Relaxed structures: NaCuHgTe2

In NaCuHgTe2, every Hg atom was replaced by Mg, Zn or Cd. Each began in the structure of NaCuHgTe2, and the atoms and the lattice relaxed within its symmetry.

NaCuHgTe2 (P-4m2), unstable to distortion according to a learned potential, relaxed in SCAN (VASP):
{"group": "P-4m2", "cell": {"a": 4.573, "c": 6.668}, "sites": [["Cu", "1d", 0, 0, 0.5], ["Hg", "1b", 0.5, 0.5, 0], ["Na", "1c", 0.5, 0.5, 0.5], ["Te", "2g", 0, 0.5, 0.2536]]}

NaCuMgTe2 (P-4m2), unstable to distortion according to a learned potential, relaxed in SCAN (VASP):
{"group": "P-4m2", "cell": {"a": 4.478, "c": 6.843}, "sites": [["Cu", "1d", 0, 0, 0.5], ["Mg", "1b", 0.5, 0.5, 0], ["Na", "1c", 0.5, 0.5, 0.5], ["Te", "2g", 0, 0.5, 0.2484]]}

NaCuZnTe2 (P-4m2), unstable to distortion according to a learned potential, relaxed in PBEsol (GPAW):
{"group": "P-4m2", "cell": {"a": 4.381, "c": 6.486}, "sites": [["Cu", "1d", 0, 0, 0.5], ["Na", "1c", 0.5, 0.5, 0.5], ["Te", "2g", 0, 0.5, 0.2329], ["Zn", "1b", 0.5, 0.5, 0]]}

NaCuZnTe2 (P-4m2), unstable to distortion according to a learned potential, relaxed in SCAN (VASP):
{"group": "P-4m2", "cell": {"a": 4.405, "c": 6.518}, "sites": [["Cu", "1d", 0, 0, 0.5], ["Na", "1c", 0.5, 0.5, 0.5], ["Te", "2g", 0, 0.5, 0.2332], ["Zn", "1b", 0.5, 0.5, 0]]}

NaCuCdTe2 (P-4m2), unstable to distortion according to a learned potential, relaxed in SCAN (VASP):
{"group": "P-4m2", "cell": {"a": 4.54, "c": 6.813}, "sites": [["Cd", "1b", 0.5, 0.5, 0], ["Cu", "1d", 0, 0, 0.5], ["Na", "1c", 0.5, 0.5, 0.5], ["Te", "2g", 0, 0.5, 0.2539]]}
